Relaxed structures from a DFT study of one Mo atom on free-standing pristine monolayer 1H-WSe2, at 4% biaxial tension

They can include metastable forms and reference structures, such as a clean host or a free molecule. Learned potentials proposed many of the starting structures, and made any amorphous part.

A slab (MoSe54W27, net moment 4 μB), relaxed in r2SCAN+rVV10:
82
Lattice="15.4402 8.9144 0 -15.4402 8.9144 0 0 0 17" pbc="T T F"
Se -1.716 0.99 5.838
Se 1.714 0.99 5.837
Se -6.868 3.965 5.818
Se -3.436 3.966 5.817
Se -0.001 3.955 5.83
Se 3.434 3.966 5.818
Se 6.866 3.965 5.818
Se -12.016 6.937 5.829
Se -8.583 6.936 5.82
Se -5.151 6.936 5.816
Se -1.717 6.928 5.82
Se 1.715 6.928 5.82
Se 5.149 6.935 5.817
Se 8.581 6.936 5.822
Se 12.014 6.937 5.831
Se -10.289 9.907 5.818
Se -6.86 9.906 5.817
Se -3.433 9.902 5.816
Se -0.001 9.899 5.816
Se 3.431 9.901 5.815
Se 6.859 9.906 5.816
Se 10.286 9.905 5.818
Se -5.143 12.879 5.821
Se -1.72 12.871 5.817
Se 1.716 12.871 5.816
Se 5.141 12.879 5.819
Se -0.002 15.849 5.837
W -3.449 1.99 7.433
W 3.445 1.99 7.433
W -1.719 4.949 7.445
W -8.582 4.954 7.439
W -5.152 4.957 7.438
W 1.718 4.95 7.445
W 5.151 4.957 7.439
W 8.58 4.954 7.441
W -10.295 7.928 7.445
W -6.864 7.926 7.439
W -3.434 7.922 7.439
W -0.001 7.92 7.439
W 3.432 7.922 7.438
W 6.862 7.926 7.44
W 10.293 7.928 7.447
W -8.573 10.897 7.439
W -5.146 10.895 7.44
W -1.718 10.889 7.438
W 1.716 10.889 7.437
W 5.144 10.895 7.438
W 8.571 10.897 7.439
W -0.002 13.848 7.431
W -3.428 13.865 7.446
W 3.426 13.866 7.444
W -0.001 1.983 7.461
W -13.724 7.923 7.459
W 13.722 7.923 7.461
Se -1.72 0.993 9.089
Se 1.718 0.992 9.088
Se -6.867 3.964 9.059
Se -3.441 3.966 9.063
Se -0.001 3.969 9.075
Se 3.439 3.966 9.064
Se 6.865 3.964 9.061
Se -12.004 6.929 9.074
Se -8.578 6.935 9.062
Se -5.15 6.936 9.061
Se -1.718 6.933 9.061
Se 1.716 6.934 9.062
Se 5.147 6.936 9.061
Se 8.576 6.935 9.063
Se 12.002 6.93 9.075
Se -10.287 9.91 9.063
Se -6.86 9.906 9.061
Se -3.432 9.902 9.061
Se -0.001 9.901 9.059
Se 3.43 9.902 9.06
Se 6.858 9.906 9.061
Se 10.284 9.911 9.064
Se -5.146 12.875 9.063
Se -1.715 12.866 9.063
Se 1.714 12.866 9.062
Se 5.144 12.875 9.061
Se 0 15.844 9.088
Mo 15.433 8.913 11.185

A slab (MoSe54W27, net moment 2 μB), relaxed in r2SCAN+rVV10:
82
Lattice="15.4402 8.9144 0 -15.4402 8.9144 0 0 0 17" pbc="T T F"
Se -6.866 3.964 6.138
Se -3.445 3.969 6.148
Se 3.443 3.969 6.148
Se 6.864 3.964 6.138
Se -8.584 6.936 6.137
Se -5.152 6.934 6.138
Se -1.723 6.935 6.144
Se 1.721 6.935 6.145
Se 5.149 6.934 6.138
Se 8.582 6.936 6.137
Se -10.29 9.91 6.145
Se -6.861 9.904 6.128
Se -3.433 9.907 6.127
Se -0.001 9.899 6.136
Se 3.431 9.907 6.127
Se 6.859 9.904 6.128
Se 10.288 9.91 6.145
Se -5.149 12.875 6.128
Se -1.716 12.873 6.138
Se 1.714 12.873 6.138
Se 5.147 12.875 6.127
Se -3.43 15.841 6.145
Se -0.001 15.833 6.148
Se 3.428 15.842 6.145
Se -1.699 1.001 6.248
Se 1.697 1.001 6.248
Se -0.001 3.941 6.248
W -5.148 10.895 7.747
W 5.146 10.895 7.747
W -3.489 2.014 7.786
W 3.486 2.014 7.786
W -5.157 4.958 7.767
W -1.774 4.985 7.785
W 1.772 4.985 7.785
W 5.155 4.958 7.767
W -10.294 7.923 7.764
W -6.865 7.928 7.752
W -3.438 7.938 7.756
W -0.001 7.925 7.763
W 3.435 7.938 7.756
W 6.863 7.928 7.752
W 10.292 7.923 7.764
W -8.564 10.893 7.756
W -1.72 10.891 7.752
W 1.718 10.891 7.752
W 8.562 10.893 7.756
W -6.859 13.866 7.753
W -3.442 13.855 7.756
W -0.001 13.856 7.767
W 3.439 13.855 7.756
W 6.856 13.866 7.752
W -1.716 16.773 7.786
W 1.714 16.773 7.786
W -0.001 1.981 7.908
Se -3.469 3.983 9.409
Se 3.466 3.983 9.409
Se -0.001 4.111 9.429
Se -8.575 6.931 9.373
Se -5.157 6.947 9.376
Se 5.155 6.947 9.376
Se 8.573 6.931 9.373
Se -1.735 6.972 9.389
Se 1.733 6.972 9.389
Se -13.597 9.831 9.43
Se 13.595 9.83 9.43
Se -10.252 9.901 9.39
Se -6.853 9.905 9.374
Se -3.437 9.913 9.373
Se -0.001 9.91 9.373
Se 3.435 9.913 9.373
Se 6.851 9.905 9.373
Se 10.25 9.902 9.389
Se -8.563 12.877 9.376
Se -5.153 12.867 9.374
Se -1.724 12.862 9.376
Se 1.722 12.862 9.376
Se 5.151 12.867 9.373
Se 8.56 12.877 9.376
Se -3.457 15.812 9.389
Se -0.001 15.805 9.409
Se 3.454 15.812 9.389
Mo -0.002 1.982 10.873

A slab (MoSe54W27, net moment 2 μB), relaxed in r2SCAN+rVV10:
82
Lattice="15.4402 8.9144 0 -15.4402 8.9144 0 0 0 17" pbc="T T F"
Se 11.8 6.813 6.57
Se -1.772 1.213 6.837
Se 6.832 3.945 6.836
Se -6.884 3.973 6.771
Se -3.468 4.064 6.798
Se 1.723 6.909 6.807
Se 5.15 6.87 6.81
Se 8.563 6.929 6.798
Se -8.595 6.952 6.808
Se -5.181 7.002 6.764
Se -1.732 6.972 6.781
Se 3.473 9.842 6.764
Se -6.916 9.941 6.809
Se -3.46 9.931 6.779
Se -0.002 9.881 6.771
Se 6.871 9.868 6.78
Se 10.288 9.962 6.785
Se -1.669 12.845 6.784
Se 1.785 12.794 6.797
Se 5.172 12.844 6.781
Se -5.159 12.867 6.798
Se 0.162 15.691 6.839
Se 3.389 3.875 6.884
Se -0.016 3.997 6.859
Se -10.39 9.913 6.884
Se 3.454 15.817 6.858
Se 1.551 0.896 7.077
W 13.67 7.896 7.936
W -5.202 5.038 8.387
W -1.74 5.044 8.439
W 8.577 4.953 8.427
W -0.007 7.93 8.406
W 3.453 7.894 8.415
W 6.859 7.903 8.42
W -6.877 7.96 8.415
W -3.454 7.964 8.398
W 10.318 7.962 8.37
W 1.762 10.806 8.386
W -5.167 10.904 8.42
W -1.721 10.88 8.4
W 5.17 10.856 8.398
W 8.561 10.9 8.401
W 3.497 13.801 8.438
W -3.385 13.87 8.37
W 6.863 13.859 8.407
W 3.344 1.931 8.544
W -3.528 2.132 8.465
W 5.125 4.921 8.467
W 1.708 4.97 8.467
W -10.283 7.909 8.467
W -8.616 10.893 8.467
W 0.082 13.708 8.464
W -0.167 2.169 8.645
W 1.798 16.601 8.644
Se 12.236 7.065 9.862
Mo 14.663 8.467 9.933
Se -6.872 3.973 10.019
Se -3.537 4.148 10.039
Se -8.542 6.92 10.048
Se -5.171 6.994 10.027
Se -1.744 7.014 10.042
Se 1.72 6.971 10.047
Se 8.624 6.952 10.018
Se -3.445 9.923 10.032
Se 0.005 9.892 10.018
Se 3.47 9.854 10.027
Se 6.87 9.885 10.032
Se 10.257 9.922 10.032
Se 1.822 12.693 10.039
Se -1.72 12.838 10.032
Se 5.201 12.812 10.041
Se -5.108 12.908 10.017
Se 3.401 3.95 10.113
Se 6.869 3.966 10.075
Se -0.02 4.178 10.141
Se 5.154 6.916 10.058
Se -10.319 9.885 10.113
Se -6.874 9.922 10.058
Se 3.608 15.724 10.141
Se 1.539 0.889 10.228
Se -1.917 1.652 10.43
Se 0.472 15.345 10.428

A slab (MoSe54W27, net moment 2 μB), relaxed in r2SCAN+rVV10:
82
Lattice="15.4402 8.9144 0 -15.4402 8.9144 0 0 0 17" pbc="T T F"
Se -1.7 1.278 6.836
Se -3.416 4.2 6.796
Se 0.012 4.205 6.794
Se 8.405 6.781 6.789
Se 3.631 15.694 6.791
Se 3.398 3.912 6.88
Se -8.519 6.886 6.879
Se 5.117 6.886 6.878
Se -5.147 6.988 6.875
Se 1.745 6.988 6.876
Se -1.702 7.062 6.87
Se -13.834 9.816 6.939
Se -10.339 9.846 6.878
Se 6.94 9.845 6.879
Se 10.434 9.809 6.938
Se -6.9 9.884 6.864
Se -3.446 9.943 6.882
Se 0.042 9.943 6.883
Se 3.5 9.884 6.864
Se -8.65 12.792 6.876
Se -5.206 12.823 6.876
Se 1.808 12.819 6.875
Se 5.25 12.791 6.876
Se 8.642 12.825 6.88
Se -1.7 12.855 6.872
Se -3.553 15.748 6.886
Se 0.155 15.74 6.9
W -3.382 2.395 8.5
W -0.023 2.405 8.5
W 5.1 4.898 8.5
W -5.125 5.01 8.5
W 1.723 5.009 8.5
W -1.701 5.105 8.5
W 9.999 7.623 8.5
W 6.845 7.848 8.5
W -10.248 7.85 8.5
W -6.857 7.932 8.5
W 3.456 7.932 8.5
W -3.433 7.984 8.5
W 0.029 7.983 8.5
W 12.374 8.721 8.5
Mo 15.127 8.743 8.5
W -12.046 10.842 8.5
W -8.625 10.825 8.5
W 5.225 10.825 8.5
W 8.652 10.838 8.5
W -5.207 10.871 8.5
W -1.703 10.91 8.5
W 1.806 10.869 8.5
W -3.459 13.746 8.5
W 0.057 13.733 8.5
W -6.958 13.796 8.5
W 3.559 13.795 8.5
W 6.939 13.811 8.5
W 2.037 16.538 8.5
Se 3.398 3.912 10.12
Se -8.519 6.886 10.121
Se 5.117 6.886 10.122
Se -5.147 6.988 10.125
Se 1.745 6.988 10.124
Se -1.702 7.062 10.13
Se -13.834 9.816 10.061
Se -10.339 9.846 10.122
Se 6.94 9.845 10.121
Se 10.434 9.809 10.062
Se -6.901 9.884 10.136
Se -3.446 9.943 10.118
Se 0.042 9.943 10.117
Se 3.5 9.884 10.136
Se -8.65 12.792 10.124
Se -5.206 12.823 10.124
Se 1.808 12.819 10.125
Se 5.25 12.791 10.124
Se 8.642 12.825 10.12
Se -1.701 12.856 10.128
Se -3.553 15.748 10.113
Se 0.155 15.74 10.1
Se -1.699 1.278 10.163
Se -3.416 4.2 10.205
Se 0.012 4.205 10.206
Se 8.406 6.781 10.211
Se 3.631 15.694 10.209

A slab (MoSe54W27, net moment 2 μB), relaxed in r2SCAN+rVV10:
82
Lattice="15.4402 8.9144 0 -15.4402 8.9144 0 0 0 17" pbc="T T F"
Se 0.002 15.137 6.249
Se -1.695 1.007 7.333
Se 1.702 1.011 7.332
Se 0 4.018 7.342
Se -1.717 6.937 7.35
Se 1.714 6.939 7.349
Se -3.46 9.892 7.334
Se -0.002 9.909 7.326
Se 3.457 9.894 7.334
Se -1.847 12.83 7.277
Se 1.843 12.831 7.275
Se -3.439 3.946 7.374
Se -6.843 3.954 7.37
Se 3.438 3.95 7.375
Se 6.84 3.954 7.371
Se -8.512 6.924 7.372
Se -5.127 6.93 7.361
Se 5.125 6.932 7.361
Se 8.508 6.924 7.372
Se -11.875 6.964 7.374
Se 11.868 6.96 7.37
Se -10.259 9.879 7.405
Se -6.87 9.897 7.366
Se 6.867 9.898 7.365
Se 10.257 9.877 7.403
Se -5.213 12.873 7.357
Se 5.209 12.875 7.356
Mo -0.004 16.852 7.868
W -0.002 13.895 8.678
W -1.745 10.902 8.933
W 1.741 10.903 8.932
W 0.005 2.083 8.975
W -8.531 4.953 8.998
W -5.139 4.957 8.99
W -1.714 4.963 8.981
W 1.713 4.966 8.981
W 5.138 4.96 8.991
W 8.528 4.953 8.998
W -10.179 7.884 9.038
W -6.823 7.92 8.997
W -3.42 7.931 8.974
W -0.001 7.938 8.963
W 3.417 7.933 8.974
W 6.82 7.922 8.996
W 10.176 7.883 9.038
W -11.993 10.888 9.009
W -8.564 10.897 9.004
W -5.161 10.884 8.974
W 5.158 10.886 8.973
W 8.563 10.897 9.003
W 11.993 10.883 9.007
W -3.503 13.886 8.956
W 3.497 13.886 8.955
W 13.285 8.036 9.139
W -13.292 8.05 9.144
Se -0.001 15.942 10.209
Se -1.66 12.951 10.451
Se 1.656 12.951 10.451
Se -6.841 3.96 10.624
Se -3.439 3.966 10.609
Se 0 4.018 10.619
Se 3.438 3.971 10.61
Se 6.839 3.96 10.625
Se -5.107 6.938 10.613
Se 5.105 6.94 10.613
Se -1.706 6.952 10.596
Se 1.704 6.955 10.596
Se -10.258 9.905 10.633
Se -6.844 9.904 10.618
Se -3.42 9.923 10.586
Se -0.002 9.949 10.557
Se 3.417 9.925 10.585
Se 6.841 9.906 10.617
Se 10.257 9.904 10.632
Se -5.172 12.855 10.592
Se 5.167 12.857 10.591
Se -1.732 1.109 10.661
Se 1.736 1.117 10.669
Se -11.815 6.832 10.748
Se -8.476 6.909 10.65
Se 8.473 6.91 10.65
Se 11.808 6.829 10.751

A slab (MoSe54W27, net moment 2 μB), relaxed in r2SCAN+rVV10:
82
Lattice="15.4402 8.9144 0 -15.4402 8.9144 0 0 0 17" pbc="T T F"
Se 1.704 1.278 6.836
Se -0.008 4.204 6.795
Se 3.421 4.199 6.796
Se -8.401 6.78 6.789
Se -3.627 15.694 6.791
Se -3.394 3.911 6.88
Se -5.113 6.885 6.878
Se 8.524 6.885 6.879
Se -1.74 6.987 6.876
Se 5.151 6.987 6.875
Se 1.707 7.062 6.87
Se -10.429 9.808 6.938
Se -6.936 9.845 6.88
Se 10.343 9.845 6.878
Se 13.838 9.816 6.938
Se -3.496 9.883 6.864
Se -0.037 9.942 6.882
Se 3.45 9.942 6.882
Se 6.905 9.884 6.864
Se -8.638 12.824 6.88
Se -5.246 12.79 6.876
Se -1.804 12.819 6.875
Se 5.211 12.822 6.876
Se 8.654 12.791 6.876
Se 1.705 12.855 6.872
Se -0.151 15.739 6.9
Se 3.557 15.748 6.887
W 0.027 2.405 8.5
W 3.387 2.394 8.5
W -5.096 4.897 8.5
W -1.718 5.008 8.5
W 5.13 5.01 8.5
W 1.706 5.104 8.5
W -9.995 7.621 8.5
W -6.84 7.848 8.5
W 10.252 7.849 8.5
W -3.452 7.931 8.5
W 6.861 7.932 8.5
W -0.024 7.983 8.5
W 3.437 7.983 8.5
Mo -15.123 8.742 8.5
W -12.371 8.719 8.5
W -8.647 10.838 8.5
W -5.22 10.824 8.5
W 8.63 10.825 8.5
W 12.05 10.841 8.5
W -1.801 10.868 8.5
W 1.707 10.909 8.5
W 5.211 10.87 8.5
W -0.053 13.732 8.5
W 3.463 13.746 8.5
W -6.935 13.81 8.5
W -3.554 13.794 8.5
W 6.963 13.796 8.5
W -2.032 16.537 8.5
Se -3.394 3.911 10.12
Se -5.113 6.885 10.122
Se 8.524 6.885 10.121
Se -1.741 6.987 10.124
Se 5.151 6.987 10.125
Se 1.707 7.062 10.13
Se -10.429 9.808 10.063
Se -6.935 9.845 10.121
Se 10.343 9.845 10.122
Se 13.839 9.815 10.061
Se -3.496 9.883 10.136
Se -0.038 9.942 10.117
Se 3.45 9.942 10.118
Se 6.905 9.884 10.136
Se -8.638 12.824 10.12
Se -5.245 12.79 10.124
Se -1.804 12.818 10.125
Se 5.211 12.822 10.124
Se 8.654 12.791 10.124
Se 1.705 12.855 10.128
Se -0.15 15.739 10.1
Se 3.557 15.747 10.114
Se 1.703 1.277 10.164
Se -0.008 4.205 10.206
Se 3.421 4.199 10.205
Se -8.401 6.78 10.211
Se -3.627 15.694 10.209

A slab (MoSe54W27), relaxed in r2SCAN+rVV10:
82
Lattice="15.4402 8.9144 0 -15.4402 8.9144 0 0 0 17" pbc="T T F"
Se -0.006 4.239 6.74
Se -11.765 6.794 6.77
Se 11.769 6.8 6.77
Se -6.823 3.941 6.881
Se 6.819 3.942 6.882
Se -3.424 3.98 6.882
Se 3.416 3.97 6.884
Se -8.492 6.899 6.877
Se -5.119 6.94 6.871
Se 5.114 6.936 6.872
Se 8.493 6.9 6.877
Se -1.733 7.025 6.877
Se 1.727 7.018 6.88
Se -13.624 9.813 6.904
Se 13.634 9.833 6.905
Se -10.259 9.877 6.881
Se -6.867 9.879 6.874
Se -3.445 9.936 6.873
Se 3.442 9.932 6.873
Se 6.866 9.877 6.874
Se 10.262 9.882 6.88
Se -0.001 9.959 6.883
Se -5.228 12.823 6.871
Se 5.227 12.819 6.871
Se -1.754 12.899 6.895
Se 1.752 12.897 6.896
Se 0.002 15.862 6.901
Mo 0.001 0.066 8.504
W -0.03 2.568 8.499
W 8.521 4.918 8.502
W -5.121 4.966 8.502
W 1.703 5.04 8.501
W 5.113 4.962 8.502
W -1.715 5.052 8.501
W -13.275 7.678 8.503
W 13.279 7.681 8.503
W -10.207 7.864 8.503
W -6.818 7.908 8.502
W 6.816 7.906 8.502
W 10.21 7.869 8.502
W -3.444 7.974 8.502
W -0.003 7.988 8.502
W 3.441 7.97 8.502
W -11.942 10.906 8.503
W -8.573 10.868 8.503
W -5.179 10.873 8.502
W -1.74 10.922 8.502
W 1.738 10.92 8.502
W 5.176 10.869 8.502
W 8.573 10.868 8.502
W 11.943 10.915 8.502
W -3.56 13.844 8.502
W -0.001 13.846 8.503
W 3.56 13.84 8.502
W 6.917 13.831 8.502
Se -6.823 3.941 10.123
Se 6.819 3.942 10.122
Se -3.424 3.98 10.121
Se 3.415 3.97 10.12
Se -8.492 6.898 10.128
Se -5.118 6.939 10.133
Se 5.114 6.936 10.132
Se 8.493 6.9 10.127
Se -1.732 7.024 10.126
Se 1.726 7.017 10.123
Se -13.622 9.809 10.103
Se 13.632 9.83 10.101
Se -10.259 9.877 10.125
Se -6.867 9.879 10.131
Se -3.445 9.936 10.131
Se 3.442 9.932 10.131
Se 6.866 9.877 10.13
Se 10.261 9.882 10.124
Se -0.001 9.958 10.121
Se -5.228 12.823 10.134
Se 5.227 12.818 10.134
Se -1.754 12.898 10.11
Se 1.752 12.897 10.11
Se 0.002 15.861 10.106
Se -11.764 6.794 10.236
Se 11.768 6.8 10.235
Se -0.006 4.236 10.26

A slab (MoSe54W27, net moment 2 μB), relaxed in r2SCAN+rVV10:
82
Lattice="15.4402 8.9144 0 -15.4402 8.9144 0 0 0 17" pbc="T T F"
Se 1.716 1.37 6.748
Se -0.323 15.658 6.749
Se 3.75 15.66 6.75
Se -1.738 1.003 6.89
Se -6.836 3.946 6.874
Se -3.431 3.969 6.876
Se 6.86 3.97 6.876
Se -0.035 4.056 6.875
Se 3.465 4.057 6.875
Se -8.484 6.916 6.875
Se -5.12 6.921 6.87
Se 8.549 6.921 6.87
Se 11.912 6.916 6.875
Se -1.721 6.964 6.87
Se 1.715 6.966 6.874
Se 5.15 6.965 6.87
Se -10.273 9.918 6.89
Se -6.858 9.9 6.876
Se -3.457 9.886 6.87
Se -0.009 9.902 6.876
Se 3.438 9.902 6.876
Se 6.886 9.887 6.87
Se 10.287 9.9 6.876
Se -1.78 12.8 6.875
Se 1.714 12.848 6.89
Se 5.208 12.801 6.875
Se -5.176 12.86 6.874
Mo -13.728 7.929 7.402
W -3.443 1.987 8.498
W -0.053 2.094 8.494
W 3.484 2.095 8.495
W -8.534 4.926 8.498
W -5.134 4.948 8.5
W 8.562 4.949 8.5
W -1.736 5.005 8.5
W 1.715 5.006 8.498
W 5.165 5.006 8.5
W -10.173 7.914 8.494
W -6.81 7.913 8.5
W -3.433 7.924 8.501
W -0.005 7.938 8.5
W 3.434 7.938 8.5
W 6.862 7.924 8.501
W 10.239 7.913 8.5
W 13.602 7.913 8.494
W -8.568 10.902 8.498
W -5.158 10.884 8.499
W -1.754 10.852 8.5
W 1.714 10.881 8.499
W 5.182 10.853 8.5
W 8.587 10.884 8.5
W -3.478 13.84 8.498
W -0.07 13.761 8.495
W 3.498 13.762 8.495
W -13.728 7.929 9.587
Se -1.738 1.003 10.101
Se -6.837 3.946 10.124
Se -3.431 3.968 10.122
Se 6.86 3.969 10.122
Se -0.033 4.053 10.121
Se 3.462 4.053 10.121
Se -8.488 6.916 10.121
Se -5.121 6.92 10.13
Se 8.55 6.921 10.13
Se 11.916 6.916 10.121
Se -1.72 6.964 10.13
Se 1.714 6.965 10.125
Se 5.149 6.964 10.13
Se -10.272 9.918 10.102
Se -6.859 9.9 10.122
Se -3.458 9.887 10.13
Se -0.008 9.902 10.122
Se 3.437 9.902 10.123
Se 6.886 9.887 10.13
Se 10.288 9.9 10.122
Se -1.779 12.803 10.121
Se 1.714 12.848 10.104
Se 5.207 12.804 10.121
Se -5.175 12.86 10.124
Se 3.739 15.667 10.25
Se 1.715 1.356 10.252
Se -0.312 15.665 10.25

A slab (MoSe54W27, net moment 2 μB), relaxed in r2SCAN+rVV10:
82
Lattice="15.4402 8.9144 0 -15.4402 8.9144 0 0 0 17" pbc="T T F"
Se -1.74 1.004 6.148
Se -6.879 3.971 6.136
Se -3.446 3.969 6.138
Se -0.018 3.969 6.145
Se 3.426 3.969 6.145
Se 6.854 3.969 6.138
Se -8.585 6.944 6.145
Se -5.156 6.939 6.127
Se -1.728 6.942 6.127
Se 1.704 6.934 6.136
Se 5.136 6.942 6.127
Se 8.564 6.939 6.127
Se 11.993 6.944 6.145
Se -10.292 9.918 6.148
Se -6.871 9.914 6.138
Se -3.444 9.909 6.127
Se -0.011 9.907 6.138
Se 3.419 9.907 6.138
Se 6.852 9.909 6.127
Se 10.279 9.914 6.138
Se -5.153 12.885 6.136
Se -1.725 12.876 6.145
Se 1.704 12.868 6.148
Se 5.133 12.876 6.145
Se -12.038 6.95 6.248
Se -13.736 9.89 6.248
Se 0.006 15.864 6.248
W -3.443 7.93 7.747
W 6.851 7.93 7.747
W -3.452 1.992 7.767
W -0.069 2.02 7.786
W 3.477 2.02 7.786
W -8.589 4.958 7.763
W -5.16 4.963 7.752
W -1.733 4.972 7.756
W 1.704 4.96 7.764
W 5.141 4.972 7.756
W 8.568 4.963 7.752
W -6.859 7.928 7.756
W -0.015 7.926 7.752
W 3.423 7.926 7.752
W 10.267 7.928 7.756
W -10.248 7.963 7.786
W 13.656 7.963 7.786
W -8.58 10.907 7.766
W -5.153 10.901 7.752
W -1.736 10.89 7.756
W 1.704 10.891 7.767
W 5.144 10.89 7.756
W 8.561 10.901 7.752
W -0.011 13.807 7.786
W 3.419 13.807 7.786
W -3.443 13.872 7.764
W -13.736 7.93 7.909
Se -1.764 1.018 9.41
Se 1.704 1.146 9.43
Se -6.87 3.966 9.373
Se -3.452 3.982 9.376
Se -0.03 4.007 9.389
Se 3.438 4.007 9.389
Se 6.86 3.982 9.376
Se -11.892 6.865 9.43
Se -8.546 6.936 9.389
Se -5.148 6.94 9.373
Se -1.732 6.948 9.373
Se 1.704 6.944 9.373
Se 5.141 6.948 9.373
Se 8.556 6.94 9.373
Se 11.954 6.936 9.389
Se -10.268 9.932 9.41
Se -6.857 9.912 9.376
Se -3.448 9.902 9.373
Se -0.019 9.896 9.376
Se 3.427 9.896 9.376
Se 6.856 9.902 9.373
Se 10.265 9.912 9.376
Se -1.751 12.847 9.389
Se 1.704 12.84 9.41
Se 5.16 12.847 9.389
Se -5.163 12.88 9.373
Se -0.14 15.779 9.43
Mo -13.736 7.93 10.873

A slab (MoSe54W27, net moment 2 μB), relaxed in r2SCAN+rVV10:
82
Lattice="15.4402 8.9144 0 -15.4402 8.9144 0 0 0 17" pbc="T T F"
Se -0.04 15.284 6.381
Se -1.634 1.252 7.176
Se -3.394 4.144 7.204
Se 8.408 6.813 7.17
Se 5.122 6.915 7.25
Se 1.741 6.962 7.244
Se -13.765 9.829 7.217
Se -6.888 9.867 7.247
Se -3.44 9.896 7.238
Se 0.051 9.92 7.217
Se 3.504 9.895 7.229
Se -8.637 12.805 7.241
Se -5.245 12.804 7.217
Se -1.802 12.808 7.16
Se 1.852 12.828 7.189
Se -3.61 15.73 7.207
Se 3.424 3.936 7.26
Se 0.052 4.063 7.255
Se -8.537 6.9 7.273
Se -11.952 6.955 7.321
Se -5.135 6.958 7.266
Se -1.678 6.994 7.253
Se -10.301 9.848 7.289
Se 10.484 9.786 7.339
Se 6.946 9.884 7.256
Se 8.65 12.833 7.271
Se 5.23 12.86 7.259
Mo -0.404 16.962 7.977
W 0.02 13.867 8.626
W -1.691 10.902 8.822
W 1.784 10.889 8.835
W -3.504 13.744 8.82
W 0.109 2.121 8.889
W -3.326 2.317 8.907
W -8.501 4.924 8.892
W 5.133 4.927 8.87
W -5.108 4.985 8.893
W -1.681 5.035 8.891
W 1.746 5 8.885
W 10.03 7.641 8.872
W -10.22 7.876 8.933
W -6.848 7.918 8.89
W 3.442 7.939 8.869
W 6.843 7.885 8.873
W -3.406 7.952 8.875
W 0.04 7.971 8.865
W 12.472 8.65 8.871
W 8.669 10.847 8.887
W -12.026 10.87 8.895
W -8.59 10.854 8.884
W -5.184 10.863 8.86
W 5.214 10.866 8.867
W -6.954 13.809 8.864
W 3.504 13.863 8.863
W -13.471 8.032 9.067
Se -0.009 15.893 10.175
Se -1.672 12.926 10.363
Se 1.686 12.921 10.375
Se -1.658 1.19 10.511
Se 3.446 3.956 10.5
Se 0.049 4.065 10.53
Se -8.5 6.887 10.537
Se 5.12 6.92 10.491
Se -5.12 6.971 10.508
Se -1.671 7.017 10.502
Se 1.739 6.981 10.503
Se 10.436 9.803 10.452
Se -10.287 9.885 10.519
Se -6.866 9.887 10.51
Se -3.407 9.94 10.47
Se 3.475 9.921 10.486
Se 6.928 9.881 10.493
Se 0.042 9.961 10.464
Se -8.627 12.82 10.504
Se -5.205 12.819 10.478
Se 5.202 12.839 10.487
Se 8.644 12.826 10.509
Se -3.574 15.712 10.49
Se 1.772 1.087 10.61
Se -3.397 4.147 10.595
Se 8.413 6.807 10.572
Se 3.582 15.753 10.619
